Relaxed point defects in Al2SnO5 (Cmcm)

Each is one defect in a periodic cell, named by the atoms that it adds and removes. Nearby atoms may have rearranged, and its site needn't be the most stable one. Unless it was free, the lattice is the bulk crystal's, which may come from another functional.

F in place of one O atom (Al20FO49Sn10, charge -1), loosely relaxed in r2SCAN:
80
Lattice="0 -9.5708 0 0 0 10.0575 -9.0923 -4.7854 0" pbc="T T T"
Al -9.089 -13.188 0.469
Al -7.227 -8.246 0.529
Al -1.865 -3.46 0.529
O -7.372 -12.517 0.609
Al -3.556 -8.21 0.573
O -1.715 -7.733 0.617
Al -5.535 -3.426 0.57
O 0 -3.042 0.63
O -5.4 -7.711 0.685
O -3.694 -2.925 0.686
O -9.09 -5.335 1.008
O -7.128 -9.946 1.06
O -3.597 -9.945 1.111
O -5.497 -5.16 1.111
O -1.957 -5.16 1.059
F -9.082 -13.113 2.52
O -5.622 -12.138 2.517
Sn -3.734 -11.336 2.509
Sn -7.604 -11.207 2.505
O -7.237 -7.418 2.495
O -3.473 -7.353 2.514
Sn -5.359 -6.552 2.508
Sn -1.487 -6.426 2.503
O -1.854 -2.632 2.497
Sn 0.001 -1.842 2.5
O -3.589 -9.944 3.906
O -5.505 -5.16 3.905
O -1.962 -5.161 3.949
O -7.126 -9.946 3.951
O -9.088 -5.35 4.003
O -5.407 -7.708 4.333
O -3.687 -2.923 4.331
O -7.38 -12.51 4.415
Al -3.555 -8.208 4.442
O -1.709 -7.727 4.405
Al -5.537 -3.423 4.442
O 0.001 -3.053 4.368
Al -9.09 -13.204 4.518
Al -7.233 -8.25 4.49
Al -1.86 -3.464 4.488
Al -3.659 -10.838 5.529
Al -5.432 -6.053 5.529
Al -7.275 -10.847 5.557
Al -1.816 -6.059 5.555
Al 0 -1.361 5.62
O -5.468 -11.372 5.669
O -7.258 -6.608 5.691
O -3.622 -6.589 5.664
O -1.834 -1.823 5.687
O -0.001 -6.49 5.788
O -7.221 -9.129 6.136
O -3.617 -9.124 6.102
O -5.47 -4.34 6.102
O -1.872 -4.343 6.135
O -0.003 -9.178 6.166
O -7.248 -11.691 7.545
Sn -7.235 -7.768 7.538
Sn -3.639 -7.781 7.537
Sn -0.001 -7.732 7.53
O -5.431 -6.865 7.53
O -1.844 -6.904 7.547
Sn -5.45 -2.995 7.535
Sn -1.856 -2.984 7.537
O -3.658 -2.078 7.529
O 0 -2.144 7.539
O 0 -9.182 8.891
O -7.223 -9.13 8.937
O -1.874 -4.344 8.937
O -3.619 -9.125 8.97
O -5.469 -4.341 8.969
O 0.001 -6.515 9.306
O -5.463 -11.373 9.403
O -7.25 -6.606 9.383
O -3.626 -6.588 9.408
O -1.842 -1.821 9.385
Al -7.27 -10.849 9.511
Al -3.66 -10.836 9.546
Al -5.431 -6.052 9.546
Al -1.82 -6.062 9.51
Al 0 -1.364 9.456

F in place of one O atom (Al20FO49Sn10, atomic moments summing to 0.8 μB), loosely relaxed in r2SCAN:
80
Lattice="0 -9.5708 0 0 0 10.0575 -9.0923 -4.7854 0" pbc="T T T"
Al -9.08 -13.052 0.541
Al -7.279 -8.283 0.52
Al -3.641 -8.264 0.532
Al -5.443 -3.491 0.528
Al -1.811 -3.476 0.535
O -3.621 -2.965 0.641
O -7.264 -12.544 0.672
O -5.48 -7.769 0.662
O -1.808 -7.763 0.66
O -9.086 -7.75 0.675
O -7.264 -9.99 1.101
O -3.625 -9.99 1.09
O -9.08 -5.195 1.15
O -5.48 -5.209 1.101
O -1.83 -5.19 1.11
O -5.434 -12.252 2.496
O -9.086 -12.237 2.532
Sn -7.247 -11.367 2.499
Sn -3.634 -11.354 2.504
O -3.638 -7.465 2.477
Sn -9.09 -6.577 2.536
Sn -5.451 -6.588 2.504
Sn -1.83 -6.582 2.495
O -1.818 -2.672 2.524
O -7.277 -7.457 2.55
O -7.258 -10.021 3.922
O -3.649 -10.003 3.927
O -5.43 -5.22 3.915
O -1.835 -5.227 3.916
O -0.037 -0.425 3.975
O -7.251 -12.588 4.335
O -5.436 -7.791 4.34
Al -9.078 -13.011 4.363
O -1.823 -7.807 4.351
O -3.633 -2.981 4.369
O -0.005 -3.003 4.366
Al -7.244 -8.303 4.477
Al -3.635 -8.289 4.497
Al -5.438 -3.507 4.492
Al -1.837 -3.507 4.472
Al -9.069 -6.239 5.523
Al -5.439 -6.105 5.542
Al -7.278 -10.908 5.563
Al -3.643 -10.882 5.562
O -7.238 -6.656 5.634
O -0.007 -6.678 5.574
O -3.636 -6.621 5.641
Al -1.826 -6.089 5.558
O -5.458 -11.411 5.676
O -1.82 -1.798 5.68
F -8.779 -14.103 6.121
O -7.282 -9.184 6.118
O -3.644 -9.164 6.135
O -5.454 -4.39 6.127
O -1.806 -4.359 6.108
O -9.07 -6.939 7.426
O -7.299 -11.678 7.526
Sn -7.254 -7.811 7.53
Sn -3.606 -7.778 7.541
O -5.442 -6.918 7.542
Sn -5.481 -3.009 7.539
Sn -1.813 -2.997 7.534
O -3.644 -2.137 7.549
Sn -0.101 -7.755 7.609
O -1.913 -6.675 7.56
O -9.011 -13.974 8.998
O -7.293 -9.168 8.95
O -3.645 -9.15 8.954
O -5.449 -4.377 8.955
O -1.799 -4.341 8.967
O -5.458 -11.392 9.401
O -7.284 -6.625 9.387
O -1.787 -1.803 9.383
Al -7.273 -10.881 9.525
Al -3.631 -10.875 9.507
O -3.653 -6.606 9.455
O -0.006 -6.592 9.46
Al -5.464 -6.095 9.526
Al -1.84 -6.059 9.533
Al -9.075 -6.09 9.582

F in place of one O atom (Al40FO99Sn20, charge +1), relaxed in r2SCAN:
160
Lattice="-5.4554 4.7854 10.0575 -7.2738 0 -10.0575 -3.6369 -9.5708 10.0575" pbc="T T T"
O -7.273 -0.382 -8.97
O -7.272 -0.382 -6.12
O -9.05 1.822 -5.773
Al -7.273 -1.316 -4.489
O -9.091 -1.807 -4.375
O -5.458 -1.809 -4.37
O -9.09 -4.36 -3.93
O -7.269 0.399 -3.87
Sn -9.094 -2.987 -2.519
Sn -5.456 -2.996 -2.508
O -7.274 -2.121 -2.511
Sn -10.904 1.787 -2.52
Sn -7.273 1.798 -2.467
O -9.091 2.676 -2.525
O -9.111 -4.358 -1.104
O -10.913 0.425 -1.103
O -7.28 0.418 -1.08
O -3.606 0.421 -1.096
O -10.918 -6.626 -0.675
O -9.093 -1.808 -0.659
O -5.456 -1.811 -0.654
O -10.912 2.979 -0.666
Al -9.103 -6.067 -0.549
Al -10.91 -1.291 -0.535
Al -7.274 -1.304 -0.524
Al -3.636 -1.304 -0.533
Al -10.913 -8.285 0.408
Al -9.099 -3.457 0.525
Al -5.458 -3.478 0.533
Al -10.917 1.313 0.531
Al -7.285 1.299 0.55
Al -3.641 1.298 0.538
O -5.463 1.821 0.647
O -9.134 -7.748 0.743
O -10.91 -2.954 0.656
O -7.279 -2.97 0.66
O -3.636 -2.967 0.658
O -9.1 1.827 0.657
O -9.124 -5.187 1.094
O -5.459 -5.199 1.102
O -10.915 -0.402 1.099
O -7.278 -0.418 1.111
O -3.637 -0.414 1.1
O -7.222 -7.457 2.509
F -10.91 -7.307 2.516
Sn -8.976 -6.519 2.515
O -12.72 -2.66 2.517
O -9.097 -2.66 2.519
O -5.459 -2.666 2.516
O -1.814 -2.644 2.512
Sn -10.908 -1.769 2.514
Sn -7.276 -1.786 2.522
Sn -3.641 -1.788 2.512
O -10.925 2.141 2.512
O -7.291 2.11 2.509
Sn -12.734 3.03 2.514
Sn -9.105 3.001 2.517
O -12.699 -5.187 3.937
O -9.115 -5.186 3.938
O -5.467 -5.197 3.922
O -10.92 -0.403 3.929
O -7.283 -0.414 3.933
O -3.638 -0.412 3.921
O -9.09 4.374 3.926
O -9.127 -7.75 4.282
O -10.911 -2.952 4.379
O -7.28 -2.967 4.377
O -3.637 -2.967 4.368
O -12.731 1.837 4.37
O -9.1 1.822 4.37
O -5.465 1.818 4.379
Al -7.267 -8.269 4.489
Al -12.72 -3.458 4.505
Al -9.099 -3.456 4.508
Al -5.458 -3.476 4.495
Al -1.817 -3.471 4.493
Al -10.918 1.314 4.499
Al -7.285 1.302 4.503
Al -3.641 1.301 4.487
Al -10.907 -8.285 4.618
Al -5.462 -6.084 5.549
Al -5.453 3.473 5.549
Al -12.721 -6.069 5.578
Al -9.095 -6.063 5.58
Al -14.541 -1.287 5.552
Al -10.913 -1.288 5.562
Al -7.276 -1.297 5.566
Al -3.633 -1.3 5.555
Al -9.098 3.482 5.561
O -10.904 -6.625 5.702
O -7.296 -6.61 5.66
O -3.633 -6.591 5.679
O -12.73 -1.807 5.697
O -9.099 -1.806 5.698
O -5.454 -1.808 5.682
O -7.28 2.979 5.685
O -7.306 -9.148 6.122
O -12.715 -4.358 6.135
O -9.107 -4.356 6.138
O -5.466 -4.369 6.127
O -10.917 0.425 6.132
O -7.281 0.42 6.134
O -3.599 0.423 6.118
Sn -7.273 -7.79 7.542
Sn -3.637 -7.776 7.492
O -5.461 -6.901 7.529
Sn -5.453 -2.986 7.532
O -7.271 -2.114 7.541
O -3.636 -2.109 7.535
Sn -7.275 1.795 7.539
O -9.095 2.672 7.544
O -5.446 2.662 7.519
O -9.084 -6.899 7.552
Sn -12.734 -2.989 7.55
Sn -9.092 -2.982 7.553
O -14.551 -2.111 7.554
O -10.92 -2.114 7.569
O -5.439 -4.358 8.949
O -12.766 -4.358 8.966
O -9.07 -4.37 8.953
O -10.923 0.416 8.96
O -7.269 0.426 8.955
O -10.914 -6.583 9.402
O -7.249 -6.612 9.422
O -12.754 -1.821 9.433
O -9.085 -1.809 9.402
O -5.452 -1.806 9.393
O -7.271 2.978 9.391
Al -12.739 -6.078 9.535
Al -9.082 -6.085 9.532
Al -5.45 -6.065 9.507
Al -10.912 -1.303 9.528
Al -7.268 -1.291 9.52
Al -5.455 3.47 9.516
Al -12.724 -3.478 10.599
Al -9.078 -3.479 10.582
Al -5.446 -3.457 10.578
Al -7.272 1.311 10.588
O -10.899 -2.969 10.705
O -7.263 -2.964 10.713
O -5.457 1.839 10.711
O -5.418 -7.75 10.802
O -5.433 -5.187 11.149
O -12.729 -5.193 11.166
O -9.074 -5.197 11.158
O -7.266 -0.407 11.156
O -7.322 -7.463 12.572
Sn -9.13 -6.571 12.567
Sn -5.571 -6.52 12.572
O -9.07 -2.672 12.574
Sn -10.868 -1.781 12.568
Sn -7.257 -1.776 12.567
O -9.081 -5.203 13.973
O -7.27 -0.405 13.98
O -10.901 -2.966 14.433
O -7.263 -2.962 14.428
Al -9.079 -3.484 14.536
O -7.249 -6.611 15.71
O -9.072 -4.375 16.163
O -9.097 -4.388 18.953

One interstitial Cu atom (Al20CuO50Sn10, charge +1), loosely relaxed in r2SCAN:
81
Lattice="0 -9.5708 0 0 0 10.0575 -9.0923 -4.7854 0" pbc="T T T"
Al -7.268 -8.284 0.546
Al -3.641 -8.26 0.535
Al -0.081 -8.176 0.499
Al -1.804 -3.475 0.534
Al -5.364 -3.39 0.498
O -7.268 -12.56 0.625
O -1.853 -7.73 0.646
O -3.591 -2.946 0.647
O -9.077 -7.723 0.666
O -5.46 -7.724 0.667
O -7.267 -10.006 1.082
O -3.623 -9.975 1.105
O -5.402 -5.172 1.128
O -1.818 -5.189 1.105
O -0.044 -0.387 1.13
Cu -7.269 -5.004 1.323
O -9.09 -12.219 2.442
O -5.446 -12.219 2.446
Sn -7.267 -11.347 2.512
Sn -3.629 -11.341 2.521
O -3.62 -7.463 2.522
Sn -1.817 -6.555 2.522
O -1.822 -2.678 2.522
O -7.268 -7.573 2.564
Sn -9.088 -6.642 2.554
Sn -5.447 -6.642 2.554
O -7.27 -10.003 3.937
O -3.634 -9.988 3.941
O -9.091 -5.224 3.923
O -5.446 -5.222 3.921
O -1.808 -5.203 3.941
O -7.27 -12.562 4.331
O -5.439 -7.772 4.394
O -1.792 -7.758 4.366
O -3.651 -2.972 4.366
O -0.005 -2.986 4.395
Al -9.082 -13.076 4.502
Al -7.268 -8.291 4.507
Al -3.61 -8.276 4.515
Al -5.455 -3.503 4.501
Al -1.835 -3.491 4.515
Al -7.268 -10.873 5.561
Al -3.64 -10.876 5.571
Al -9.09 -6.098 5.57
Al -5.446 -6.097 5.566
Al -1.804 -6.09 5.572
O -9.069 -11.399 5.694
O -5.468 -11.4 5.694
O -7.267 -6.613 5.689
O -3.626 -6.61 5.689
O -1.819 -1.824 5.688
O -9.072 -13.952 6.134
O -7.268 -9.164 6.14
O -3.615 -9.161 6.142
O -5.466 -4.381 6.133
O -1.829 -4.375 6.142
Sn -9.09 -12.571 7.535
Sn -7.269 -7.777 7.532
Sn -3.625 -7.779 7.538
O -1.809 -6.898 7.54
Sn -5.449 -2.998 7.534
Sn -1.818 -2.994 7.538
O -3.635 -2.113 7.54
O -7.271 -11.691 7.591
O -9.088 -6.898 7.561
O -5.449 -6.896 7.563
O -7.271 -9.127 8.96
O -3.652 -9.134 8.961
O -0.03 -9.138 8.97
O -5.414 -4.351 8.97
O -1.794 -4.349 8.96
O -5.437 -11.374 9.409
O -3.633 -6.579 9.391
O -0.008 -6.59 9.412
O -7.269 -6.548 9.402
O -1.813 -1.793 9.39
Al -7.268 -10.859 9.489
Al -3.617 -10.846 9.52
Al -5.42 -6.088 9.472
Al -1.829 -6.061 9.521
Al -0.025 -1.303 9.473

One interstitial Cu atom (Al20CuO50Sn10, charge +3), loosely relaxed in r2SCAN:
81
Lattice="0 -9.5708 0 0 0 10.0575 -9.0923 -4.7854 0" pbc="T T T"
Al -3.632 -8.3 0.541
Al -0.128 -8.141 0.506
Al -1.838 -3.513 0.546
Al -5.344 -3.358 0.498
Al -7.279 -8.271 0.63
O -1.873 -7.738 0.574
O -3.603 -2.955 0.588
O -5.424 -7.734 0.702
O -0.042 -2.945 0.695
O -7.274 -12.82 0.857
Cu -7.281 -5.077 0.915
O -7.28 -10.055 1.035
O -3.597 -10.004 1.095
O -9.085 -5.172 1.102
O -5.477 -5.17 1.094
O -1.876 -5.218 1.099
O -5.431 -12.21 2.439
O -0.037 -7.417 2.394
Sn -7.28 -11.366 2.51
Sn -3.638 -11.322 2.541
O -3.582 -7.505 2.517
O -7.284 -7.442 2.497
Sn -1.827 -6.536 2.544
O -1.884 -2.721 2.508
Sn -5.388 -6.679 2.556
Sn -0.083 -1.888 2.56
O -7.288 -9.988 3.882
O -5.437 -5.215 3.867
O -0.036 -0.428 3.874
O -3.601 -9.994 3.967
O -1.855 -5.21 3.972
O -7.29 -12.564 4.283
O -5.443 -7.778 4.36
O -1.813 -7.75 4.41
O -3.649 -2.965 4.411
O -0.03 -2.99 4.365
Al -7.282 -8.29 4.456
Al -3.605 -8.298 4.54
Al -0.015 -8.285 4.503
Al -5.457 -3.492 4.481
Al -1.863 -3.515 4.546
Al -7.282 -10.899 5.505
Al -5.462 -6.08 5.508
Al -0.011 -1.295 5.511
Al -3.655 -10.886 5.593
O -7.283 -6.639 5.636
Al -1.811 -6.103 5.601
O -9.07 -11.419 5.676
O -5.49 -11.415 5.667
O -3.672 -6.608 5.749
O -1.797 -1.822 5.759
O -9.033 -13.968 6.119
O -7.281 -9.201 6.072
O -5.53 -4.393 6.103
O -3.664 -9.166 6.165
O -1.806 -4.382 6.17
Sn -7.28 -7.824 7.412
Sn -9.073 -12.588 7.519
Sn -5.489 -3.019 7.506
O -7.279 -11.634 7.57
Sn -3.648 -7.774 7.552
O -1.789 -6.924 7.563
Sn -1.824 -2.99 7.556
O -3.683 -2.137 7.569
O -9.025 -6.901 7.687
O -5.538 -6.898 7.679
O -9.058 -13.924 8.979
O -3.738 -9.141 8.962
O -7.277 -8.981 8.981
O -1.736 -4.356 8.967
O -5.503 -4.35 8.972
O -3.624 -6.546 9.34
O -1.851 -1.765 9.346
O -9.02 -11.392 9.448
Al -7.279 -10.714 9.361
Al -5.363 -6.104 9.419
Al -0.108 -1.324 9.427
O -5.54 -11.394 9.452
Al -3.657 -10.861 9.499
Al -1.819 -6.077 9.505
O -7.278 -6.456 9.754

One interstitial Cu atom (Al20CuO50Sn10, charge -1), loosely relaxed in r2SCAN:
81
Lattice="0 -9.5708 0 0 0 10.0575 -9.0923 -4.7854 0" pbc="T T T"
Al -3.699 -8.254 0.526
Al -0.128 -8.262 0.518
Al -5.327 -3.474 0.518
Al -1.755 -3.469 0.528
Al -7.274 -8.372 0.616
O -9.053 -7.739 0.574
O -5.494 -7.738 0.575
O -1.9 -7.699 0.622
O -3.553 -2.915 0.623
O -7.274 -12.786 0.786
O -7.274 -10.145 1.033
O -5.081 -5.188 1.046
O -0.376 -0.404 1.044
O -3.665 -9.97 1.092
O -1.787 -5.185 1.092
Cu -7.271 -4.956 1.734
O -5.384 -12.218 2.471
Sn -7.272 -11.445 2.515
Sn -3.545 -11.338 2.507
O -7.273 -7.984 2.534
O -3.737 -7.439 2.521
O -0.069 -7.433 2.471
Sn -1.909 -6.552 2.508
Sn -8.905 -6.541 2.528
Sn -5.641 -6.545 2.528
O -1.715 -2.655 2.521
O -3.664 -9.974 3.92
O -1.789 -5.189 3.921
O -7.273 -10.121 3.968
O -5.191 -5.217 3.964
O -0.268 -0.432 3.966
O -7.273 -12.68 4.282
Al -7.274 -8.374 4.436
O -9.061 -7.755 4.444
O -5.486 -7.754 4.443
O -1.851 -7.723 4.371
O -3.603 -2.939 4.369
Al -3.674 -8.253 4.478
Al -0.041 -8.303 4.477
Al -5.413 -3.517 4.474
Al -1.779 -3.468 4.479
Al -3.642 -10.873 5.543
Al -1.813 -6.089 5.545
Al -7.273 -10.877 5.605
Al -5.44 -6.102 5.562
Al -0.015 -1.316 5.564
O -9.069 -11.416 5.671
O -5.477 -11.416 5.669
O -3.616 -6.605 5.724
O -7.273 -6.532 5.705
O -1.839 -1.82 5.724
O -9.073 -13.944 6.131
O -7.274 -9.151 6.136
O -3.644 -9.16 6.121
O -5.47 -4.373 6.129
O -1.812 -4.375 6.122
Sn -9.085 -12.583 7.528
Sn -3.62 -7.783 7.529
Sn -7.275 -7.731 7.527
O -5.443 -6.912 7.523
O -1.785 -6.906 7.542
Sn -5.464 -3.013 7.527
Sn -1.834 -2.998 7.529
O -3.67 -2.121 7.542
O -0.013 -2.127 7.525
O -7.274 -11.652 7.554
O -3.669 -9.156 8.943
O -7.272 -9.112 8.95
O 0.001 -9.143 8.942
O -5.457 -4.357 8.943
O -1.788 -4.371 8.944
O -3.63 -6.594 9.315
O -7.273 -6.484 9.349
O -1.826 -1.807 9.315
O -9.062 -11.421 9.424
O -5.484 -11.423 9.426
Al -7.273 -10.833 9.414
Al -3.625 -10.865 9.52
Al -5.427 -6.088 9.503
Al -1.83 -6.08 9.52
Al -0.028 -1.304 9.501

One interstitial Cu atom (Al20CuO50Sn10, atomic moments summing to 0.8 μB), loosely relaxed in r2SCAN:
81
Lattice="0 -9.5708 0 0 0 10.0575 -9.0923 -4.7854 0" pbc="T T T"
Al -3.671 -8.245 0.539
Al -0.097 -8.195 0.498
Al -1.774 -3.459 0.54
Al -5.347 -3.409 0.499
Al -7.268 -8.329 0.568
O -9.058 -7.724 0.613
O -5.479 -7.723 0.614
O -1.875 -7.711 0.644
O -3.57 -2.926 0.645
O -7.269 -12.64 0.669
O -7.268 -10.071 1.061
O -3.638 -9.964 1.104
O -5.306 -5.154 1.084
O -1.806 -5.178 1.104
O -0.137 -0.369 1.083
Cu -7.268 -5.001 1.518
O -5.416 -12.206 2.457
Sn -7.269 -11.387 2.519
Sn -3.577 -11.337 2.517
O -3.698 -7.43 2.518
O -0.029 -7.422 2.456
Sn -8.953 -6.604 2.546
Sn -5.582 -6.604 2.547
Sn -1.866 -6.551 2.517
O -1.744 -2.645 2.517
O -7.267 -7.864 2.565
O -3.649 -9.974 3.932
O -5.318 -5.213 3.943
O -1.794 -5.188 3.932
O -0.13 -0.428 3.944
O -7.269 -10.065 3.968
O -7.269 -12.61 4.323
O -9.079 -7.761 4.437
O -5.457 -7.76 4.437
O -1.822 -7.735 4.362
O -3.623 -2.951 4.361
Al -7.268 -8.336 4.498
Al -3.64 -8.258 4.5
Al -0.015 -8.29 4.492
Al -5.431 -3.504 4.491
Al -1.804 -3.472 4.5
Al -7.269 -10.885 5.591
Al -3.636 -10.862 5.56
Al -5.439 -6.097 5.567
Al -1.809 -6.076 5.561
Al -0.005 -1.311 5.568
O -9.075 -11.403 5.687
O -5.463 -11.404 5.685
O -7.268 -6.583 5.694
O -3.615 -6.598 5.708
O -1.829 -1.813 5.708
O -9.073 -13.943 6.133
O -3.618 -9.15 6.136
O -5.464 -4.373 6.132
O -1.826 -4.363 6.137
O -7.268 -9.165 6.154
Sn -9.091 -12.567 7.528
Sn -7.266 -7.756 7.537
Sn -3.623 -7.77 7.538
O -5.444 -6.895 7.548
O -1.801 -6.887 7.546
Sn -5.446 -2.997 7.528
Sn -1.824 -2.984 7.539
O -3.645 -2.101 7.547
O 0.001 -2.111 7.547
O -7.269 -11.679 7.574
O -0.037 -9.129 8.948
O -5.41 -4.345 8.949
O -7.268 -9.129 8.956
O -3.655 -9.13 8.958
O -1.79 -4.344 8.958
O -9.089 -11.385 9.417
O -5.448 -11.386 9.418
O -3.631 -6.57 9.368
O -7.269 -6.514 9.373
O -1.814 -1.784 9.368
Al -7.268 -10.862 9.469
Al -3.616 -10.841 9.523
Al -5.428 -6.079 9.486
Al -1.83 -6.055 9.522
Al -0.017 -1.293 9.485

One interstitial Cu atom (Al20CuO50Sn10, charge +2, atomic moments summing to 0.9 μB), loosely relaxed in r2SCAN:
81
Lattice="0 -9.5708 0 0 0 10.0575 -9.0923 -4.7854 0" pbc="T T T"
Al -3.636 -8.293 0.531
Al -0.115 -8.171 0.513
Al -1.834 -3.507 0.535
Al -5.355 -3.388 0.506
Al -7.281 -8.257 0.586
O -1.869 -7.734 0.603
O -3.603 -2.948 0.609
O -5.429 -7.742 0.689
O -0.039 -2.956 0.687
O -7.276 -12.734 0.794
O -7.279 -10.028 1.049
Cu -7.28 -5.085 0.97
O -3.607 -9.996 1.099
O -5.403 -5.185 1.11
O -1.864 -5.211 1.1
O -0.064 -0.4 1.113
O -0.038 -7.43 2.439
O -5.431 -12.218 2.463
Sn -7.28 -11.372 2.493
Sn -3.638 -11.33 2.534
O -3.592 -7.5 2.531
O -7.282 -7.435 2.497
Sn -5.392 -6.65 2.544
Sn -1.83 -6.545 2.535
O -1.875 -2.716 2.525
Sn -0.077 -1.862 2.546
O -7.285 -9.988 3.881
O -5.446 -5.212 3.889
O -0.025 -0.427 3.892
O -3.611 -9.995 3.959
O -1.851 -5.21 3.961
O -7.286 -12.558 4.297
O -5.45 -7.77 4.36
O -1.815 -7.751 4.411
O -3.65 -2.965 4.411
O -0.023 -2.984 4.362
Al -7.281 -8.285 4.461
Al -3.615 -8.291 4.527
Al -0.01 -8.279 4.498
Al -5.461 -3.489 4.486
Al -1.854 -3.508 4.531
Al -7.282 -10.886 5.506
Al -5.464 -6.08 5.524
Al -0.006 -1.296 5.526
Al -3.655 -10.887 5.589
Al -1.814 -6.102 5.591
O -9.071 -11.408 5.68
O -5.492 -11.407 5.674
O -7.282 -6.629 5.654
O -3.668 -6.604 5.734
O -1.802 -1.818 5.739
O -9.044 -13.959 6.123
O -7.282 -9.185 6.083
O -5.52 -4.386 6.114
O -3.665 -9.164 6.154
O -1.806 -4.38 6.158
Sn -9.078 -12.584 7.527
Sn -7.282 -7.811 7.451
Sn -3.648 -7.777 7.546
O -1.798 -6.922 7.546
Sn -5.484 -3.013 7.52
Sn -1.824 -2.992 7.549
O -3.673 -2.136 7.547
O -7.281 -11.651 7.588
O -5.515 -6.902 7.648
O -9.049 -6.903 7.651
O -9.082 -13.927 8.977
O -3.704 -9.148 8.956
O -7.28 -9.039 8.966
O -5.478 -4.356 8.971
O -1.769 -4.362 8.959
O -3.626 -6.568 9.346
O -1.846 -1.783 9.348
O -9.054 -11.39 9.441
O -5.506 -11.391 9.44
Al -7.279 -10.767 9.411
Al -5.384 -6.108 9.443
Al -0.086 -1.324 9.446
Al -3.65 -10.864 9.509
Al -1.823 -6.079 9.51
O -7.28 -6.487 9.649

One interstitial F atom (Al20FO50Sn10, charge -1), loosely relaxed in r2SCAN:
81
Lattice="0 -9.5708 0 0 0 10.0575 -9.0923 -4.7854 0" pbc="T T T"
Al -9.061 -13.033 0.545
Al -7.308 -8.276 0.531
Al -3.607 -8.274 0.538
Al -1.853 -3.461 0.546
O -7.257 -12.513 0.621
O -1.786 -7.718 0.647
Al -5.458 -3.507 0.56
O -3.658 -2.942 0.618
O -5.461 -7.792 0.665
O -0.033 -2.932 0.65
O -7.547 -9.983 1.051
O -3.366 -9.984 1.051
O -9.069 -5.183 1.103
O -5.459 -5.242 1.099
O -1.843 -5.183 1.102
O -5.456 -12.428 2.509
O -9.031 -12.211 2.514
Sn -7.171 -11.257 2.51
Sn -3.741 -11.256 2.512
F -5.457 -9.965 2.515
O -7.309 -7.45 2.521
O -3.604 -7.452 2.504
Sn -5.455 -6.628 2.512
Sn -1.772 -6.56 2.511
O -1.883 -2.642 2.509
Sn -0.053 -1.774 2.512
O -9.071 -5.183 3.922
O -5.454 -5.24 3.924
O -1.845 -5.183 3.921
O -7.551 -9.984 3.97
O -3.364 -9.983 3.972
O -7.256 -12.513 4.402
O -5.454 -7.792 4.357
O -1.789 -7.717 4.375
O -3.658 -2.942 4.402
O -0.037 -2.932 4.377
Al -9.062 -13.033 4.478
Al -7.307 -8.275 4.483
Al -3.606 -8.276 4.489
Al -5.457 -3.506 4.464
Al -1.854 -3.462 4.478
Al -7.299 -10.869 5.568
Al -3.616 -10.868 5.569
Al -5.457 -6.089 5.553
Al -1.823 -6.076 5.551
Al -0.001 -1.292 5.552
O -5.457 -11.339 5.676
O -7.271 -6.6 5.67
O -3.643 -6.6 5.673
O -0.016 -6.593 5.735
O -1.809 -1.806 5.737
O -9.081 -13.931 6.124
O -7.246 -9.143 6.133
O -3.668 -9.143 6.137
O -5.458 -4.36 6.121
O -1.834 -4.36 6.124
O -7.274 -11.697 7.539
Sn -7.26 -7.775 7.537
Sn -3.654 -7.774 7.541
Sn -0.015 -7.778 7.541
O -9.068 -6.908 7.536
O -5.457 -6.873 7.541
O -1.845 -6.907 7.541
Sn -5.459 -2.984 7.541
Sn -1.806 -2.99 7.54
O -3.642 -2.126 7.543
O -7.249 -9.144 8.942
O -3.668 -9.143 8.946
O -9.08 -13.932 8.957
O -5.459 -4.361 8.96
O -1.831 -4.36 8.957
O -0.014 -6.592 9.345
O -1.805 -1.806 9.345
O -5.458 -11.339 9.404
O -7.273 -6.601 9.408
O -3.643 -6.601 9.41
Al -7.299 -10.869 9.51
Al -3.616 -10.869 9.511
Al -5.458 -6.09 9.527
Al -1.822 -6.076 9.529
Al 0.001 -1.291 9.531

One interstitial F atom (Al20FO50Sn10, charge +1), loosely relaxed in r2SCAN:
81
Lattice="0 -9.5708 0 0 0 10.0575 -9.0923 -4.7854 0" pbc="T T T"
O -6.991 -12.62 0.222
Al -0.27 -8.4 0.421
Al -5.242 -3.56 0.517
Al -1.797 -3.495 0.503
Al -7.301 -8.299 0.563
Al -3.686 -8.272 0.572
O -5.493 -7.773 0.624
O -3.564 -2.961 0.689
O -0.022 -3.008 0.667
O -1.863 -7.772 0.892
O -7.258 -10.078 1.079
O -3.687 -9.993 1.119
O -5.432 -5.228 1.092
O -1.818 -5.201 1.105
O -0.263 -0.503 1.056
O -7.843 -12.817 1.38
O -5.435 -12.247 2.442
Sn -3.629 -11.342 2.548
O -7.312 -7.456 2.451
O -3.758 -7.467 2.546
Sn -5.537 -6.556 2.529
Sn -0.03 -1.773 2.527
Sn -7.166 -11.269 2.624
Sn -2.017 -6.496 2.561
O -1.829 -2.665 2.616
F -0.085 -7.04 2.958
O -5.47 -5.186 3.933
O -9.067 -5.132 3.901
O -3.717 -9.977 3.956
O -7.273 -9.927 4.004
O -1.915 -5.162 3.963
O -7.287 -12.505 4.357
O -9.07 -7.716 4.381
O -5.509 -7.722 4.422
O -1.889 -7.74 4.377
O -3.683 -2.949 4.408
Al -3.699 -8.272 4.535
Al -5.478 -3.481 4.534
Al -1.837 -3.431 4.508
Al -7.295 -8.235 4.601
Al -0.04 -8.226 4.584
Al -0.009 -1.278 5.54
Al -3.657 -10.878 5.593
Al -7.291 -10.841 5.636
Al -5.478 -6.07 5.571
Al -1.862 -6.06 5.594
O -1.806 -1.792 5.639
O -5.503 -11.374 5.716
O -7.288 -6.576 5.743
O -3.675 -6.577 5.737
O -0.025 -6.601 5.709
O -0.026 -9.151 6.146
O -5.535 -4.365 6.149
O -1.785 -4.348 6.129
O -7.316 -9.133 6.207
O -3.674 -9.148 6.157
O -3.612 -2.122 7.425
Sn -0.022 -7.783 7.548
Sn -1.824 -2.996 7.53
O -7.296 -11.693 7.577
Sn -3.637 -7.784 7.566
Sn -7.293 -7.748 7.597
O -5.456 -6.918 7.64
O -1.829 -6.877 7.554
Sn -5.43 -2.989 7.551
O -0.021 -2.116 7.578
O -0.123 -9.214 8.903
O -5.202 -4.393 8.93
O -1.79 -4.376 8.941
O -7.347 -9.149 8.981
O -3.511 -9.13 8.989
O -5.369 -11.31 9.268
Al -7.239 -10.874 9.448
O -0.043 -6.708 9.448
O -7.305 -6.555 9.417
O -1.851 -1.856 9.366
Al -3.603 -10.835 9.532
O -3.595 -6.64 9.467
Al -5.441 -6.117 9.512
Al -1.826 -6.055 9.513
Al -0.049 -1.364 9.488
